Relaxed structures: Fm-3m CaS(100) on P-421m BaTe3(001)

4 cells of CaS(100) on 1 of BaTe3(001), with [01-1] along [100]; the film is strained by −0.8% and −0.8% in the plane and +0.5% along its normal. The learned potential PET-MAD placed the film on the substrate, for up to three pairs of terminations. DFT then relaxed up to 6 Å on each side of the interface, with the rest of the substrate held and the rest of the film rigid, and the same atoms of each slab alone.

The interface (10 Ba, 28 Ca, 28 S and 30 Te atoms), relaxed in r2SCAN+rVV10:
96
Lattice="7.9709 0 0 0 7.9709 0 0 0 56" pbc="T T F"
Te 6.367 2.402 6.883
Te 1.576 5.581 6.884
Te 7.957 3.99 8.534
Ba 7.967 0.017 8.969
Ba 3.975 4.002 8.97
Te 3.991 0.011 9.74
Te 2.314 1.675 11.233
Te 5.655 6.306 11.231
Te 6.323 2.346 11.275
Te 1.638 5.632 11.274
Te 0 3.985 12.899
Ba 0 0 13.436
Ba 3.985 3.985 13.436
Te 3.985 0 13.973
Te 2.385 1.601 15.633
Te 5.586 6.37 15.633
Te 6.37 2.385 15.665
Te 1.601 5.586 15.665
Te 0 3.985 17.325
Ba 0 0 17.863
Ba 3.985 3.985 17.863
Te 3.985 0 18.4
Te 2.385 1.601 20.06
Te 6.37 2.385 20.092
Te 1.601 5.586 20.092
Te 5.586 6.37 20.06
Te 0 3.985 21.752
Ba 0 0 22.289
Ba 3.985 3.985 22.289
Te 3.985 0 22.826
Te 2.369 1.616 24.448
Te 5.602 6.354 24.448
Te 6.325 2.34 24.56
Te 1.643 5.628 24.563
Te 7.968 3.983 26.08
Ba 7.969 0.002 26.782
Ba 3.985 3.985 26.782
Te 3.99 7.964 27.317
Te 2.295 1.689 28.759
Te 5.685 6.27 28.762
S 7.94 4.005 31.892
S 3.956 0.018 32.04
S 7.941 0.021 31.987
S 3.954 4.005 31.987
Ca 1.978 1.996 32.057
Ca 5.942 2.007 32.085
Ca 1.967 6.003 32.085
Ca 5.932 6.013 32.058
Ca 7.94 0.02 34.838
Ca 3.954 4.005 34.838
Ca 7.94 4.005 34.828
Ca 3.954 0.02 34.853
S 1.956 2.018 34.863
S 5.952 2.018 34.861
S 1.956 5.993 34.861
S 5.952 5.993 34.864
S 3.955 0.02 37.697
S 7.94 0.02 37.697
Ca 1.962 2.013 37.697
Ca 5.947 2.013 37.697
S 3.955 4.006 37.697
S 7.94 4.006 37.697
Ca 1.962 5.998 37.697
Ca 5.947 5.998 37.697
Ca 3.955 0.02 40.555
Ca 7.94 0.02 40.555
S 1.962 2.013 40.555
S 5.947 2.013 40.555
Ca 3.955 4.006 40.555
Ca 7.94 4.006 40.555
S 1.962 5.998 40.555
S 5.947 5.998 40.555
S 3.955 0.02 43.412
S 7.94 0.02 43.412
Ca 1.962 2.013 43.412
Ca 5.947 2.013 43.412
S 3.955 4.006 43.412
S 7.94 4.006 43.412
Ca 1.962 5.998 43.412
Ca 5.947 5.998 43.412
S 1.962 2.012 46.241
S 5.948 2.012 46.241
S 1.962 5.998 46.241
S 5.948 5.998 46.241
Ca 3.956 0.019 46.276
Ca 7.942 0.019 46.276
Ca 3.956 4.005 46.276
Ca 7.942 4.005 46.276
Ca 1.965 2.01 49.044
Ca 5.951 2.01 49.044
Ca 1.965 5.996 49.044
Ca 5.951 5.996 49.044
S 3.958 0.018 49.125
S 7.943 0.018 49.125
S 3.958 4.004 49.125
S 7.943 4.004 49.125

The strained slab of Fm-3m CaS(100) alone (28 Ca and 28 S atoms), relaxed in r2SCAN+rVV10:
56
Lattice="7.9709 0 0 0 7.9709 0 0 0 30.24" pbc="T T F"
S 3.951 0.02 6.546
S 7.936 0.02 6.546
S 3.951 4.005 6.547
S 7.936 4.005 6.547
Ca 1.958 2.013 6.641
Ca 5.944 2.013 6.641
Ca 1.958 5.998 6.641
Ca 5.943 5.998 6.641
Ca 3.95 0.021 9.405
Ca 7.935 0.021 9.405
S 1.957 2.014 9.427
S 5.943 2.014 9.427
Ca 3.95 4.006 9.405
Ca 7.935 4.006 9.405
S 1.957 5.999 9.427
S 5.943 5.999 9.427
S 3.95 0.022 12.263
S 7.935 0.022 12.263
Ca 1.957 2.015 12.263
Ca 5.942 2.015 12.263
S 3.95 4.008 12.263
S 7.935 4.008 12.263
Ca 1.957 6 12.263
Ca 5.942 6 12.263
Ca 3.95 0.022 15.121
Ca 7.935 0.022 15.121
S 1.957 2.015 15.121
S 5.942 2.015 15.121
Ca 3.95 4.008 15.121
Ca 7.935 4.008 15.121
S 1.957 6 15.121
S 5.942 6 15.121
S 3.95 0.022 17.978
S 7.935 0.022 17.978
Ca 1.957 2.015 17.978
Ca 5.942 2.015 17.978
S 3.95 4.008 17.978
S 7.935 4.008 17.978
Ca 1.957 6 17.978
Ca 5.942 6 17.978
Ca 3.951 0.021 20.843
Ca 7.936 0.021 20.843
S 1.957 2.014 20.808
S 5.943 2.014 20.808
Ca 3.951 4.006 20.843
Ca 7.936 4.006 20.843
S 1.957 6 20.808
S 5.943 6 20.808
Ca 1.96 2.012 23.61
Ca 5.946 2.012 23.61
Ca 1.96 5.997 23.61
Ca 5.946 5.997 23.61
S 3.953 0.02 23.692
S 7.938 0.02 23.692
S 3.953 4.005 23.692
S 7.938 4.005 23.692
